Relaxed surfaces of CaRuO3 (Pnma)

Miller indices refer to the conventional cell with roughly a = 5.5 Å, b = 7.6 Å, c = 5.3 Å. A slab's termination, or an adsorbate's site, needn't be the most stable one. Unless it was free, the lattice is the bulk crystal's, which may come from another functional.

A (010) slab (4 Ca, 12 O and 4 Ru atoms, net moment 5.8 μB), relaxed in RPBE with the first 10 atoms held:
20
Lattice="5.4442 0 0 0 5.6298 0 0 0 21.2398" pbc="T T F"
O 3.804 1.142 9.079
O 4.362 3.957 9.079
Ru 0 0 9.457
Ru 2.722 2.815 9.457
O 1.082 1.673 9.836
O 1.64 4.488 9.836
Ca 2.642 0.324 11.404
O 3.237 2.663 11.404
Ca 0.08 3.139 11.404
O 4.929 5.478 11.404
O 0.395 0.146 7.51
O 2.327 2.961 7.51
Ca 0.09 2.457 7.764
Ca 2.632 5.272 7.764
O 1.256 1.602 12.998
O 1.466 4.417 12.998
Ru 5.34 0.135 13.299
Ru 2.827 2.95 13.299
O 4.013 1.454 13.726
O 4.153 4.269 13.726

A (010) slab (4 Ca, 12 O and 4 Ru atoms, net moment 5.8 μB), relaxed in RPBE with the first 10 atoms held:
20
Lattice="5.4442 0 0 0 5.6298 0 0 0 21.2398" pbc="T T F"
O 4.013 1.454 6.264
O 4.153 4.269 6.264
Ru 5.34 0.135 6.691
Ru 2.827 2.95 6.691
O 1.255 1.603 6.992
O 1.467 4.418 6.992
Ca 2.642 0.324 8.586
O 3.237 2.663 8.586
Ca 0.08 3.139 8.586
O 4.929 5.478 8.586
O 1.046 1.749 10.205
O 1.676 4.564 10.205
Ru 5.441 0.036 10.571
Ru 2.725 2.851 10.571
O 3.788 1.163 10.931
O 4.378 3.978 10.931
Ca 0.091 2.495 12.262
Ca 2.631 5.31 12.262
O 0.387 0.181 12.516
O 2.335 2.996 12.516

A (010) slab with C added as an adsorbate (1 C, 4 Ca, 12 O and 4 Ru atoms, net moment 5.8 μB), relaxed in RPBE with the first 10 atoms held:
21
Lattice="5.4442 0 0 0 5.6298 0 0 0 21.2398" pbc="T T F"
O 0.395 0.146 6.26
O 2.327 2.961 6.26
Ca 0.091 2.457 6.514
Ca 2.632 5.272 6.514
O 3.804 1.142 7.829
O 4.362 3.957 7.829
Ru 0 0 8.207
Ru 2.722 2.815 8.207
O 1.082 1.673 8.586
O 1.64 4.488 8.586
O 4.964 5.479 10.049
O 3.262 2.693 10.202
Ca 0.166 3.109 10.342
Ca 2.677 0.237 10.351
O 1.33 1.583 11.786
O 1.561 4.355 11.774
Ru 2.928 2.872 12.106
O 4.006 1.373 12.519
Ru 0.133 0.071 12.551
O 4.226 4.146 12.588
C 0.55 0.095 14.161

A (010) slab with C added as an adsorbate (1 C, 4 Ca, 12 O and 4 Ru atoms, net moment 3.1 μB), relaxed in RPBE with the first 10 atoms held:
21
Lattice="5.4442 0 0 0 5.6298 0 0 0 21.2398" pbc="T T F"
O 0.395 0.146 6.26
O 2.327 2.961 6.26
Ca 0.091 2.457 6.514
Ca 2.632 5.272 6.514
O 3.804 1.142 7.829
O 4.362 3.957 7.829
Ru 0 0 8.207
Ru 2.722 2.815 8.207
O 1.082 1.673 8.586
O 1.64 4.488 8.586
O 3.281 2.657 10.106
Ca 2.661 0.345 10.153
Ca 0.068 3.08 10.169
O 4.877 5.347 10.19
O 1.194 1.527 11.531
Ru 5.41 0.127 12.044
O 1.246 4.294 12.086
Ru 2.629 2.803 12.331
O 3.939 1.234 12.406
C 3.703 3.794 13.517
O 4.208 4.209 14.49

A (010) slab (4 Ca, 12 O and 4 Ru atoms, net moment 2.4 μB), relaxed in RPBE with the first 10 atoms held:
20
Lattice="5.4442 0 0 0 5.6298 0 0 0 21.2398" pbc="T T F"
O 0.395 0.146 6.26
O 2.327 2.961 6.26
Ca 0.091 2.457 6.514
Ca 2.632 5.272 6.514
O 3.804 1.142 7.829
O 4.362 3.957 7.829
Ru 0 0 8.207
Ru 2.722 2.815 8.207
O 1.082 1.673 8.586
O 1.64 4.488 8.586
O 3.336 2.583 10.123
O 4.834 5.396 10.135
Ca 2.585 0.277 10.27
Ca 0.139 3.089 10.272
O 1.266 1.582 11.76
O 1.464 4.396 11.783
Ru 5.32 0.085 12.04
Ru 2.831 2.902 12.036
O 4.021 1.412 12.461
O 4.161 4.212 12.463

A (010) slab with O added as an adsorbate (4 Ca, 13 O and 4 Ru atoms, net moment 4.5 μB), relaxed in RPBE with the first 10 atoms held:
21
Lattice="5.4442 0 0 0 5.6298 0 0 0 21.2398" pbc="T T F"
O 0.395 0.146 6.26
O 2.327 2.961 6.26
Ca 0.091 2.457 6.514
Ca 2.632 5.272 6.514
O 3.804 1.142 7.829
O 4.362 3.957 7.829
Ru 0 0 8.207
Ru 2.722 2.815 8.207
O 1.082 1.673 8.586
O 1.64 4.488 8.586
O 3.157 2.711 10.127
O 4.848 5.459 10.135
Ca 2.578 0.296 10.272
Ca 0.053 3.058 10.298
O 1.167 1.538 11.658
O 1.472 4.412 11.714
Ru 5.323 0.026 12.033
Ru 2.726 2.864 12.301
O 3.941 1.292 12.398
O 4.229 4.081 12.39
O 2.158 2.878 13.915

A (010) slab with CO added as an adsorbate (1 C, 4 Ca, 13 O and 4 Ru atoms, net moment 5.9 μB), relaxed in RPBE with the first 10 atoms held:
22
Lattice="5.4442 0 0 0 5.6298 0 0 0 21.2398" pbc="T T F"
O 0.395 0.146 6.26
O 2.327 2.961 6.26
Ca 0.091 2.457 6.514
Ca 2.632 5.272 6.514
O 3.804 1.142 7.829
O 4.362 3.957 7.829
Ru 0 0 8.207
Ru 2.722 2.815 8.207
O 1.082 1.673 8.586
O 1.64 4.488 8.586
O 4.954 5.475 10.135
O 3.302 2.646 10.159
Ca 2.665 0.249 10.282
Ca 0.157 3.109 10.292
O 1.295 1.587 11.717
O 1.579 4.355 11.732
Ru 2.902 2.851 12.054
Ru 0.036 0.046 12.261
O 3.975 1.348 12.495
O 4.252 4.103 12.515
C 0.48 0.09 14.064
O 0.789 0.11 15.18

A (010) slab with CO added as an adsorbate (1 C, 4 Ca, 13 O and 4 Ru atoms, net moment 4 μB), relaxed in RPBE with the first 10 atoms held:
22
Lattice="5.4442 0 0 0 5.6298 0 0 0 21.2398" pbc="T T F"
O 0.395 0.146 6.26
O 2.327 2.961 6.26
Ca 0.091 2.457 6.514
Ca 2.632 5.272 6.514
O 3.804 1.142 7.829
O 4.362 3.957 7.829
Ru 0 0 8.207
Ru 2.722 2.815 8.207
O 1.082 1.673 8.586
O 1.64 4.488 8.586
Ca 0.029 3.136 10.032
Ca 2.672 0.345 10.05
O 4.856 5.468 10.234
O 3.28 2.636 10.257
O 1.47 4.331 11.425
O 1.101 1.678 11.634
Ru 0.29 0.039 12.079
Ru 2.562 2.872 12.135
O 3.791 1.075 12.75
O 3.95 4.5 12.927
C 3.206 5.592 13.195
O 2.086 5.549 13.753

A (010) slab with N added as an adsorbate (4 Ca, 1 N, 12 O and 4 Ru atoms, net moment 6.4 μB), relaxed in RPBE with the first 10 atoms held:
21
Lattice="5.4442 0 0 0 5.6298 0 0 0 21.2398" pbc="T T F"
O 0.395 0.146 6.26
O 2.327 2.961 6.26
Ca 0.091 2.457 6.514
Ca 2.632 5.272 6.514
O 3.804 1.142 7.829
O 4.362 3.957 7.829
Ru 0 0 8.207
Ru 2.722 2.815 8.207
O 1.082 1.673 8.586
O 1.64 4.488 8.586
O 4.99 5.479 10.074
O 3.232 2.72 10.179
Ca 0.14 3.131 10.33
Ca 2.691 0.236 10.359
O 1.548 4.397 11.744
O 1.236 1.6 11.77
Ru 2.881 2.849 12.07
O 3.884 1.171 12.361
Ru 0.114 0.081 12.517
O 4.271 4.016 12.535
N 0.496 0.12 14.083

A (010) slab with Cl added as an adsorbate (4 Ca, 1 Cl, 12 O and 4 Ru atoms, net moment 6.7 μB), relaxed in RPBE with the first 10 atoms held:
21
Lattice="5.4442 0 0 0 5.6298 0 0 0 21.2398" pbc="T T F"
O 4.013 1.454 6.264
O 4.153 4.269 6.264
Ru 5.34 0.135 6.691
Ru 2.827 2.95 6.691
O 1.255 1.603 6.992
O 1.467 4.418 6.992
Ca 2.642 0.324 8.586
O 3.237 2.663 8.586
Ca 0.08 3.139 8.586
O 4.929 5.478 8.586
O 1.116 1.659 10.052
O 1.627 4.489 10.094
Ru 0.043 0.049 10.587
Ru 2.683 2.833 10.565
O 3.812 1.154 11.028
O 4.369 3.97 10.979
O 0.565 0.244 12.375
O 2.161 2.963 12.358
Ca 5.35 2.547 12.578
Ca 2.816 5.206 12.565
Cl 4.302 4.07 14.569
